Relaxed structures from a DFT study of an adatom of O on free-standing monolayer 1T-HfS2

They can include metastable forms and reference structures, such as a clean host or a free molecule. Learned potentials proposed many of the starting structures, and made any amorphous part.

A slab (Hf36OS72, charge -1, net moment 1 μB), relaxed in HSE06:
109
Lattice="21.8967 0 0 -10.9484 18.9631 0 0 0 19" pbc="T T F"
S 5.481 7.344 7.82
S 9.12 7.326 7.822
S 12.777 7.326 7.822
S 16.416 7.344 7.82
S -1.833 7.359 7.798
S 1.834 7.359 7.798
S -3.657 10.533 7.774
S 0 10.541 7.759
S 3.657 10.533 7.774
S 7.303 10.507 7.783
S 10.949 10.497 7.798
S 14.594 10.507 7.783
S -5.48 13.705 7.81
S -1.83 13.711 7.792
S 1.831 13.711 7.792
S 5.481 13.705 7.81
S 9.124 13.664 7.824
S 12.773 13.664 7.824
S 0 16.863 7.841
S 9.106 1.036 7.885
S 12.791 1.036 7.885
S 0 4.161 7.946
S 3.629 4.184 7.932
S 7.266 4.166 7.895
S 10.949 4.171 7.857
S 14.631 4.166 7.895
S 18.269 4.184 7.932
S -7.317 16.881 7.92
S -3.667 16.866 7.858
S 3.668 16.866 7.858
S 7.318 16.881 7.92
S 5.416 1.037 7.962
S 16.481 1.037 7.962
S 10.949 16.836 7.973
S 1.71 1.029 8.171
S 20.188 1.029 8.171
Hf 0 6.348 9.241
Hf 9.122 9.447 9.231
Hf 12.775 9.447 9.231
Hf -1.825 9.487 9.203
Hf 1.825 9.487 9.202
Hf 5.473 9.465 9.218
Hf 16.424 9.465 9.219
Hf -3.649 12.631 9.218
Hf 0 12.641 9.208
Hf 3.65 12.631 9.217
Hf 7.292 12.604 9.235
Hf 14.605 12.604 9.235
Hf 9.123 3.142 9.314
Hf 12.774 3.142 9.314
Hf -3.65 6.334 9.282
Hf 3.65 6.334 9.282
Hf 7.297 6.304 9.28
Hf 10.948 6.295 9.272
Hf 14.6 6.304 9.28
Hf 10.949 12.589 9.252
Hf 9.12 15.726 9.311
Hf 12.777 15.726 9.311
Hf -5.481 15.779 9.296
Hf -1.828 15.794 9.264
Hf 1.828 15.794 9.264
Hf 5.481 15.779 9.296
Hf -3.662 18.944 9.333
Hf 0 18.948 9.301
Hf 3.663 18.944 9.333
Hf 5.48 3.148 9.396
Hf 16.417 3.148 9.396
Hf -1.856 3.217 9.431
Hf 1.856 3.217 9.431
Hf -7.319 18.937 9.444
Hf 7.319 18.937 9.443
Hf 10.949 18.793 9.699
S -1.819 11.585 10.644
S 1.82 11.585 10.644
S 10.949 2.084 10.744
S 9.124 5.261 10.723
S 12.773 5.261 10.723
S 7.292 8.426 10.678
S 10.948 8.412 10.685
S 14.605 8.425 10.678
S -3.643 8.465 10.675
S 0 8.47 10.651
S 3.643 8.465 10.675
S 9.115 11.541 10.673
S 12.782 11.541 10.673
S -5.459 11.563 10.659
S 5.459 11.563 10.659
S 10.949 14.641 10.733
S -7.268 14.659 10.722
S -3.636 14.709 10.691
S 0 14.721 10.683
S 3.636 14.709 10.691
S 7.268 14.659 10.722
S -1.816 17.875 10.733
S 1.816 17.875 10.733
S 7.315 2.086 10.789
S 14.582 2.086 10.789
S 5.473 5.298 10.75
S 16.424 5.298 10.75
S -1.829 5.408 10.762
S 1.829 5.408 10.762
S -5.442 17.852 10.792
S 5.442 17.852 10.792
S 3.65 2.112 10.857
S 18.247 2.112 10.856
S -9.012 17.697 10.9
S 9.013 17.697 10.901
O 0.001 1.212 11.069
S 0 2.836 11.241

A slab (Hf36OS72, charge -2), relaxed in HSE06:
109
Lattice="21.8967 0 0 -10.9484 18.9631 0 0 0 19" pbc="T T F"
S 10.949 4.206 7.129
S 9.117 7.379 7.129
S 12.78 7.379 7.129
S -3.644 10.538 7.135
S 0 10.528 7.133
S 3.644 10.538 7.135
S -1.83 13.699 7.134
S 1.831 13.699 7.134
S 0 16.85 7.135
S 9.106 1.044 7.154
S 12.791 1.044 7.154
S 7.262 4.192 7.174
S 14.636 4.192 7.175
S -1.808 7.351 7.191
S 1.808 7.351 7.191
S 5.457 7.364 7.154
S 16.44 7.364 7.154
S 7.299 10.556 7.154
S 10.949 10.578 7.174
S 14.598 10.555 7.154
S -5.486 13.722 7.191
S 5.487 13.722 7.191
S -3.678 16.854 7.191
S 3.679 16.854 7.191
S 5.417 1.032 7.289
S 16.481 1.031 7.29
S 0 4.171 7.338
S 3.602 4.175 7.289
S 18.296 4.175 7.29
S 9.133 13.756 7.289
S 12.764 13.756 7.289
S -7.336 16.878 7.337
S 7.336 16.878 7.338
S 1.69 0.976 7.69
S 20.209 0.975 7.692
S 10.949 17.012 7.689
Hf 9.118 3.153 8.57
Hf 12.78 3.153 8.571
Hf -3.631 6.306 8.635
Hf 3.632 6.306 8.635
Hf 7.289 6.32 8.57
Hf 10.949 6.321 8.551
Hf 14.608 6.32 8.57
Hf -5.471 9.483 8.566
Hf -1.824 9.476 8.582
Hf 1.825 9.476 8.582
Hf 5.472 9.483 8.565
Hf 9.12 9.491 8.57
Hf 12.777 9.491 8.57
Hf -3.654 12.645 8.582
Hf 0 12.642 8.559
Hf 3.655 12.645 8.582
Hf -7.303 12.665 8.635
Hf 7.303 12.665 8.635
Hf -1.83 15.806 8.582
Hf 1.83 15.806 8.582
Hf -3.671 18.955 8.635
Hf 0 18.96 8.566
Hf 3.672 18.955 8.635
Hf 5.456 3.15 8.685
Hf 16.442 3.15 8.685
Hf 0 6.302 8.689
Hf 10.949 12.664 8.685
Hf -5.49 15.812 8.689
Hf 5.491 15.812 8.69
Hf 3.601 0 8.842
Hf 18.296 0 8.843
Hf -1.8 3.119 8.843
Hf 1.801 3.119 8.843
Hf -9.147 15.845 8.842
Hf 9.148 15.845 8.842
S 10.949 2.108 10.002
S 9.134 5.274 9.994
S 12.763 5.274 9.994
S 7.3 8.428 10.002
S 10.949 8.417 9.994
S 14.598 8.428 10.002
S -3.657 8.465 10.023
S 0 8.486 10.043
S 3.658 8.465 10.023
S -5.446 11.563 10.023
S -1.814 11.595 10.003
S 1.815 11.595 10.003
S 5.446 11.563 10.023
S -3.599 14.72 10.043
S 0 14.738 10.003
S 3.6 14.72 10.044
S -1.788 17.898 10.023
S 1.789 17.898 10.023
Hf 0 0.001 10.109
S 7.348 2.114 10.06
S 14.549 2.114 10.061
S 5.505 5.307 10.06
S 16.392 5.307 10.061
S 9.105 11.543 10.06
S 12.792 11.543 10.06
S -7.205 14.657 10.15
S 3.735 2.156 10.238
S 18.163 2.156 10.238
S -1.857 5.396 10.151
S 1.858 5.396 10.15
S 7.205 14.657 10.15
S 10.949 14.651 10.238
S -5.347 17.874 10.15
S 5.347 17.874 10.151
S 0.001 2.564 10.472
S -8.728 17.681 10.471
S 8.729 17.681 10.472
O -0.001 0.001 11.871

A slab (Hf36OS72, charge +2), relaxed in rev-vdW-DF2:
109
Lattice="21.7761 0 0 -10.888 18.8586 0 0 0 19" pbc="T T F"
S 3.81 4.259 7.704
S 1.809 7.368 7.792
S -0.057 4.147 7.86
S 7.371 4.221 7.927
S 18.004 4.229 7.921
S -1.875 7.331 7.931
S 5.565 7.385 7.85
S -0.029 10.505 7.883
S 3.652 10.516 7.856
S 7.323 10.491 7.928
S 5.461 13.645 7.937
S 1.803 13.655 7.927
S 1.712 1.005 8.032
S 5.367 1.06 8.02
S 9.061 1.073 8.038
S 9.137 7.322 8.005
S 10.925 10.444 8.008
S 14.523 10.433 8.027
S -3.665 10.471 7.976
S 12.713 13.548 7.986
S -5.455 13.611 7.994
S -1.842 13.64 7.958
S 9.096 13.598 7.972
S -7.276 16.697 7.954
S 10.886 16.716 8.018
S -3.66 16.775 7.994
S -0.018 16.786 7.987
S 3.624 16.782 7.986
S 7.265 16.772 7.994
S 20.039 1.005 8.09
S 12.692 1.07 8.052
S 16.322 1.063 8.051
S 10.897 4.189 8.074
S 14.506 4.189 8.089
S 12.723 7.308 8.077
S 16.317 7.306 8.055
Hf 1.963 3.311 8.953
Hf 19.731 3.239 9.19
Hf 5.606 3.263 9.241
Hf 3.694 6.397 9.199
Hf 0.015 6.345 9.279
Hf 1.827 9.474 9.267
Hf 5.461 9.477 9.308
Hf 3.627 12.595 9.348
Hf 7.31 6.366 9.434
Hf 9.098 9.446 9.439
Hf -1.8 9.453 9.357
Hf -3.621 12.564 9.423
Hf -0.001 12.592 9.368
Hf 7.252 12.564 9.394
Hf 9.048 15.642 9.433
Hf 12.687 15.622 9.427
Hf -1.825 15.719 9.425
Hf 1.804 15.714 9.422
Hf 5.436 15.708 9.422
Hf -7.317 18.73 9.35
Hf -3.656 18.85 9.441
Hf 9.124 3.134 9.534
Hf 12.689 3.138 9.53
Hf 10.905 6.293 9.534
Hf -3.652 6.359 9.502
Hf -5.451 9.444 9.481
Hf 12.713 9.413 9.51
Hf 10.893 12.534 9.459
Hf 14.524 12.547 9.462
Hf -5.436 15.673 9.463
Hf -0.016 18.84 9.46
Hf 3.611 18.828 9.463
Hf 7.239 18.835 9.463
Hf 16.246 3.119 9.558
Hf 14.513 6.287 9.558
Hf 10.852 18.694 9.584
S 1.917 5.295 10.61
S 5.397 5.247 10.738
S 3.634 8.39 10.715
S -1.724 5.153 10.762
S 0.05 8.365 10.755
S 7.221 8.412 10.849
S -1.786 11.511 10.837
S 1.821 11.5 10.778
S 5.424 11.516 10.807
S 3.62 14.644 10.848
S 3.355 2.076 10.915
S 7.155 2.145 10.857
S 18.23 2.139 10.859
S 9.037 5.258 10.93
S -3.565 8.396 10.904
S 10.872 8.398 10.944
S -5.415 11.521 10.911
S 9.05 11.518 10.884
S 12.707 11.522 10.925
S -7.252 14.633 10.899
S 7.237 14.637 10.876
S 10.878 14.628 10.896
S -3.627 14.661 10.89
S -0.009 14.652 10.855
S -9.008 17.677 10.904
S 9.015 17.73 10.946
S -5.5 17.83 10.869
S -1.855 17.809 10.895
S 1.798 17.787 10.904
S 5.441 17.79 10.907
O 0.21 1.351 10.975
S 10.87 2.069 10.969
S 14.507 2.058 10.979
S 12.7 5.228 10.99
S 16.374 5.238 10.96
S 14.539 8.393 10.967
S 1.233 2.528 11.296

A slab (Hf36OS72, charge +1, net moment 1 μB), relaxed in rev-vdW-DF2:
109
Lattice="21.7761 0 0 -10.888 18.8586 0 0 0 19" pbc="T T F"
S 19.856 1.107 7.572
S 1.929 1.056 7.73
S 16.29 1.06 7.699
S 0.006 4.213 7.711
S 14.476 4.214 7.746
S 18.114 4.22 7.698
S -1.816 7.35 7.747
S 7.242 16.745 7.714
S 10.937 16.658 7.732
S 3.615 16.755 7.748
S 9.052 1.054 7.819
S 12.675 1.059 7.76
S 3.668 4.188 7.818
S 10.85 4.205 7.808
S 1.842 7.336 7.786
S 5.446 7.331 7.838
S 9.052 7.346 7.841
S 12.671 7.359 7.808
S 16.308 7.352 7.76
S -3.635 10.489 7.786
S 0.011 10.477 7.783
S 3.645 10.468 7.808
S 7.262 10.477 7.839
S 14.5 10.492 7.82
S -1.817 13.621 7.806
S 1.82 13.61 7.784
S 5.455 13.595 7.788
S 9.094 13.587 7.821
S -0.013 16.761 7.786
S 7.221 4.175 7.856
S 10.882 10.517 7.858
S -5.445 13.646 7.852
S -3.652 16.75 7.852
S 5.35 0.986 7.951
S 12.709 13.73 7.952
S -7.267 16.767 7.998
Hf 21.67 0.061 8.854
Hf 18.097 0.004 9.133
Hf 19.932 3.184 9.131
Hf 10.87 0 9.237
Hf 14.49 0.006 9.179
Hf 1.788 3.123 9.162
Hf 12.688 3.149 9.22
Hf 16.312 3.154 9.153
Hf 0.002 6.292 9.19
Hf 14.505 6.295 9.219
Hf 18.127 6.306 9.178
Hf -5.453 9.444 9.237
Hf -1.814 9.427 9.218
Hf 1.817 9.429 9.245
Hf 0.001 12.571 9.237
Hf 3.631 12.57 9.246
Hf 1.816 15.715 9.219
Hf 5.44 15.71 9.193
Hf 9.077 15.748 9.165
Hf 5.426 3.117 9.326
Hf 9.062 3.141 9.282
Hf 3.621 6.273 9.28
Hf 7.246 6.282 9.296
Hf 10.876 6.293 9.27
Hf 5.445 9.428 9.286
Hf 9.07 9.442 9.297
Hf 12.698 9.44 9.282
Hf -7.267 12.591 9.286
Hf -3.625 12.561 9.264
Hf 7.266 12.586 9.282
Hf 10.901 12.6 9.328
Hf -1.803 15.717 9.264
Hf -3.65 18.856 9.285
Hf -5.411 15.696 9.369
Hf -9.057 15.809 9.519
Hf -7.332 18.797 9.518
O -9.382 17.991 9.977
S -0.058 2.015 10.516
S 9.114 17.901 10.517
S 14.527 2.099 10.635
S 18.142 2.098 10.578
S -1.829 5.217 10.615
S 16.334 5.228 10.634
S 5.455 17.833 10.617
S 10.902 2.092 10.695
S 1.77 5.212 10.66
S 9.074 5.238 10.732
S 12.711 5.233 10.686
S -3.624 8.361 10.661
S -0.01 8.364 10.669
S 3.613 8.381 10.717
S 7.252 8.384 10.743
S 10.888 8.38 10.732
S 14.527 8.37 10.695
S -5.42 11.494 10.714
S -1.797 11.505 10.691
S 1.816 11.523 10.693
S 5.436 11.538 10.718
S 0.025 14.662 10.692
S 3.638 14.684 10.67
S 7.258 14.719 10.663
S -1.777 17.804 10.714
S 1.834 17.816 10.663
S 3.536 2.127 10.768
S 7.264 2.094 10.751
S 5.424 5.239 10.75
S 9.063 11.541 10.752
S 12.706 11.52 10.752
S -7.183 14.574 10.818
S -3.572 14.634 10.751
S 10.814 14.732 10.77
S -5.325 17.792 10.817
S -8.56 17.513 11.428

A slab (Hf36OS72), relaxed in r2SCAN+rVV10:
109
Lattice="21.7999 0 0 -10.8999 18.8793 0 0 0 19" pbc="T T F"
S 5.533 1.071 7.848
S 9.095 1.062 7.837
S 12.702 1.064 7.799
S 16.312 1.064 7.785
S 19.935 1.057 7.807
S 7.277 4.213 7.839
S 10.896 4.218 7.823
S 14.523 4.214 7.805
S 18.17 4.194 7.818
S -1.812 7.331 7.82
S 1.815 7.326 7.83
S 5.448 7.343 7.839
S 16.348 7.35 7.815
S 9.084 7.37 7.842
S 12.709 7.37 7.83
S -3.636 10.493 7.818
S -0.001 10.476 7.814
S 3.632 10.477 7.827
S 14.521 10.511 7.842
S -1.826 13.631 7.816
S 1.813 13.623 7.807
S 5.452 13.617 7.831
S -0.009 16.785 7.808
S 3.618 16.775 7.796
S 7.247 16.763 7.814
S 0.013 4.162 7.858
S 3.628 4.174 7.859
S 7.267 10.498 7.855
S 10.897 10.536 7.878
S 9.086 13.628 7.885
S -5.46 13.659 7.851
S 10.899 16.734 7.896
S -3.65 16.792 7.858
S 1.818 0.966 7.963
S 12.694 13.77 8.002
S -7.34 16.783 7.969
Hf 3.774 0.049 9.248
Hf 14.508 0.001 9.226
Hf 12.717 3.162 9.247
Hf 16.333 3.158 9.24
Hf 18.155 6.303 9.25
Hf -0.006 12.579 9.243
Hf -1.81 15.723 9.249
Hf 1.809 15.726 9.233
Hf 5.427 15.722 9.245
Hf 7.196 18.877 9.224
Hf 7.321 0.008 9.311
Hf 10.91 0.005 9.252
Hf 1.818 3.119 9.327
Hf 5.48 3.195 9.301
Hf 9.103 3.165 9.275
Hf 19.959 3.153 9.284
Hf -0.001 6.278 9.266
Hf 3.628 6.292 9.269
Hf 7.28 6.318 9.272
Hf 10.904 6.314 9.269
Hf 14.53 6.31 9.25
Hf -1.82 9.432 9.252
Hf 1.811 9.434 9.262
Hf 5.447 9.443 9.277
Hf -5.46 9.459 9.26
Hf 9.087 9.467 9.298
Hf 12.714 9.461 9.284
Hf -3.64 12.575 9.271
Hf 3.625 12.579 9.255
Hf 7.261 12.588 9.31
Hf 14.505 12.622 9.286
Hf -5.434 15.717 9.316
Hf 9.056 15.731 9.284
Hf 10.756 18.852 9.264
Hf 10.916 12.625 9.351
Hf -9.089 15.882 9.619
O -9.833 17.68 10.5
S -0.032 2.061 10.723
S 3.679 2.133 10.729
S 7.298 2.12 10.725
S 10.916 2.103 10.696
S 14.524 2.098 10.674
S 18.127 2.093 10.682
S -1.83 5.243 10.702
S 1.813 5.244 10.721
S 16.341 5.247 10.684
S 5.458 5.27 10.722
S 9.093 5.26 10.709
S 12.722 5.251 10.692
S -3.634 8.387 10.689
S -0.007 8.384 10.695
S 3.623 8.386 10.706
S 7.26 8.397 10.72
S 10.903 8.396 10.72
S 14.538 8.393 10.701
S -5.436 11.525 10.706
S -1.811 11.53 10.69
S 1.805 11.533 10.691
S 5.422 11.534 10.718
S -3.602 14.673 10.716
S 0.003 14.676 10.682
S 3.611 14.682 10.685
S 7.218 14.693 10.72
S -1.772 17.817 10.711
S 1.819 17.824 10.678
S 5.406 17.832 10.673
S 8.951 17.842 10.709
S 9.062 11.537 10.755
S 12.727 11.533 10.752
S -7.182 14.62 10.802
S 10.824 14.69 10.832
S -5.356 17.833 10.768
S -8.282 17.75 11.215

A slab (Hf36OS72), relaxed in rev-vdW-DF2:
109
Lattice="21.7761 0 0 -10.888 18.8586 0 0 0 19" pbc="T T F"
S 19.961 1.051 7.298
S 7.254 16.761 7.298
S 10.891 16.762 7.299
S 1.884 1.088 7.357
S 5.46 1.057 7.434
S 12.685 1.057 7.435
S 16.26 1.089 7.356
S 0.012 4.2 7.391
S 3.646 4.2 7.434
S 14.5 4.2 7.435
S 18.133 4.199 7.392
S -1.815 7.338 7.412
S 1.826 7.335 7.428
S 16.32 7.334 7.428
S -3.633 10.475 7.424
S 0.002 10.475 7.425
S 3.634 10.466 7.429
S 7.258 10.457 7.435
S 10.887 10.457 7.435
S 14.512 10.466 7.428
S 9.073 13.537 7.356
S -5.441 13.618 7.412
S -1.815 13.623 7.425
S 1.81 13.618 7.413
S 5.442 13.604 7.393
S 12.703 13.604 7.392
S -7.245 16.77 7.391
S -3.623 16.773 7.428
S -0.007 16.773 7.429
S 3.614 16.77 7.392
S 9.073 1.057 7.451
S 7.265 4.194 7.46
S 10.881 4.194 7.46
S 5.452 7.329 7.451
S 9.073 7.326 7.46
S 12.693 7.329 7.45
Hf 0.037 0.022 8.688
Hf 18.107 0.022 8.685
Hf 9.072 15.67 8.685
Hf 19.961 3.14 8.816
Hf 5.446 15.717 8.817
Hf 12.699 15.716 8.816
Hf 7.258 0.003 8.892
Hf 10.887 0.003 8.892
Hf 1.811 3.147 8.864
Hf 5.442 3.142 8.895
Hf 9.073 3.143 8.914
Hf 12.703 3.142 8.895
Hf 16.335 3.147 8.864
Hf -3.63 6.285 8.855
Hf -0.001 6.285 8.856
Hf 3.631 6.284 8.892
Hf 7.258 6.286 8.914
Hf 10.887 6.286 8.914
Hf 14.514 6.284 8.892
Hf -1.815 9.429 8.87
Hf 1.815 9.428 8.88
Hf 5.446 9.428 8.892
Hf 9.073 9.43 8.895
Hf 12.699 9.428 8.892
Hf 16.33 9.428 8.879
Hf -7.26 12.573 8.855
Hf -3.63 12.572 8.87
Hf -0.001 12.572 8.871
Hf 3.629 12.573 8.856
Hf 7.253 12.573 8.865
Hf 10.892 12.573 8.865
Hf -5.445 15.715 8.855
Hf -1.815 15.717 8.88
Hf 1.815 15.715 8.856
Hf -7.258 18.854 8.864
Hf 3.627 18.854 8.865
S -0.022 2.043 10.242
S 18.168 2.042 10.241
S 7.293 14.713 10.241
S 10.852 14.713 10.241
S -9.13 17.818 10.242
S 5.501 17.818 10.241
S 9.072 17.811 10.185
S 3.611 2.085 10.32
S 14.535 2.085 10.321
S -1.815 5.211 10.289
S 1.8 5.229 10.319
S 16.346 5.229 10.319
S -3.626 8.373 10.317
S -0.005 8.373 10.317
S 3.623 8.384 10.337
S 14.522 8.384 10.337
S -5.45 11.532 10.317
S -1.816 11.524 10.32
S 1.819 11.532 10.318
S 5.444 11.541 10.32
S 9.073 11.545 10.321
S 12.701 11.541 10.319
S -7.283 14.681 10.289
S -3.64 14.668 10.317
S 0.008 14.668 10.318
S 3.652 14.681 10.29
S -5.46 17.803 10.319
S -1.816 17.805 10.337
S 1.829 17.803 10.32
S 7.251 2.089 10.351
S 10.894 2.089 10.352
S 5.435 5.235 10.352
S 9.073 5.238 10.364
S 12.71 5.236 10.352
S 7.256 8.39 10.352
S 10.889 8.39 10.352
O 9.068 17.808 11.702

A slab (Hf36OS72, charge -2), relaxed in rev-vdW-DF2:
109
Lattice="21.7761 0 0 -10.888 18.8586 0 0 0 19" pbc="T T F"
S 9.053 1.033 7.202
S 12.72 1.033 7.202
S 7.214 4.165 7.219
S 10.887 4.18 7.17
S 14.559 4.165 7.219
S -1.797 7.31 7.248
S 1.794 7.31 7.248
S 5.421 7.324 7.203
S 9.063 7.338 7.17
S 12.71 7.338 7.17
S 16.352 7.324 7.203
S -3.623 10.481 7.191
S -0.001 10.469 7.194
S 3.62 10.481 7.192
S 7.255 10.499 7.203
S 10.887 10.525 7.219
S 14.519 10.499 7.203
S -5.456 13.647 7.247
S -1.822 13.623 7.194
S 1.819 13.623 7.194
S 5.453 13.647 7.247
S -3.66 16.757 7.247
S -0.001 16.753 7.191
S 3.658 16.757 7.247
S 5.381 1.021 7.341
S 16.393 1.021 7.34
S 3.574 4.15 7.341
S 18.199 4.15 7.341
S 9.08 13.686 7.341
S 12.693 13.686 7.341
S -0.001 4.149 7.392
S -7.296 16.783 7.392
S 7.293 16.783 7.392
S 1.663 0.96 7.75
S 20.11 0.961 7.75
S 10.887 16.936 7.75
Hf 9.065 3.134 8.627
Hf 12.708 3.134 8.627
Hf 7.247 6.284 8.628
Hf 10.887 6.285 8.608
Hf 14.526 6.284 8.627
Hf -5.443 9.43 8.633
Hf 5.44 9.43 8.633
Hf 9.068 9.438 8.628
Hf 12.705 9.438 8.628
Hf -0.001 12.572 8.635
Hf -0.001 18.855 8.632
Hf -3.613 6.27 8.701
Hf 3.61 6.27 8.702
Hf -1.817 9.423 8.658
Hf 1.814 9.423 8.658
Hf -7.264 12.595 8.701
Hf -3.636 12.574 8.657
Hf 3.633 12.574 8.658
Hf 7.262 12.595 8.701
Hf -1.82 15.718 8.657
Hf 1.818 15.718 8.657
Hf -3.653 18.85 8.701
Hf 3.65 18.85 8.7
Hf 5.423 3.131 8.751
Hf 16.35 3.131 8.75
Hf -0.001 6.27 8.764
Hf 10.887 12.594 8.751
Hf -5.459 15.723 8.764
Hf 5.456 15.722 8.764
Hf -1.789 3.108 8.916
Hf 1.787 3.108 8.916
Hf -9.091 15.755 8.916
Hf 9.088 15.755 8.916
Hf -7.303 18.852 8.916
Hf 7.3 18.852 8.916
Hf -0.002 -0.001 10.032
S 7.307 2.103 10.139
S 10.887 2.099 10.078
S 14.466 2.103 10.139
S 9.083 5.244 10.066
S 12.691 5.244 10.066
S 5.475 5.276 10.14
S 16.298 5.276 10.139
S -3.641 8.417 10.109
S -0.001 8.439 10.136
S 3.639 8.417 10.109
S 7.261 8.379 10.079
S 10.887 8.368 10.066
S 14.512 8.379 10.079
S -5.42 11.497 10.109
S -1.807 11.53 10.096
S 1.804 11.53 10.096
S 5.417 11.497 10.109
S 9.055 11.476 10.139
S 12.719 11.476 10.139
S -3.581 14.638 10.135
S 3.578 14.638 10.135
S -0.001 14.656 10.095
S -1.78 17.801 10.108
S 1.777 17.801 10.108
S -1.851 5.369 10.241
S 1.848 5.369 10.241
S -7.164 14.572 10.241
S 7.161 14.572 10.241
S -5.315 17.775 10.241
S 5.312 17.775 10.24
S 3.712 2.143 10.322
S 18.061 2.143 10.321
S 10.887 14.57 10.321
S -0.001 2.548 10.548
S -8.682 17.583 10.548
S 8.679 17.583 10.548
O 0 0 11.83
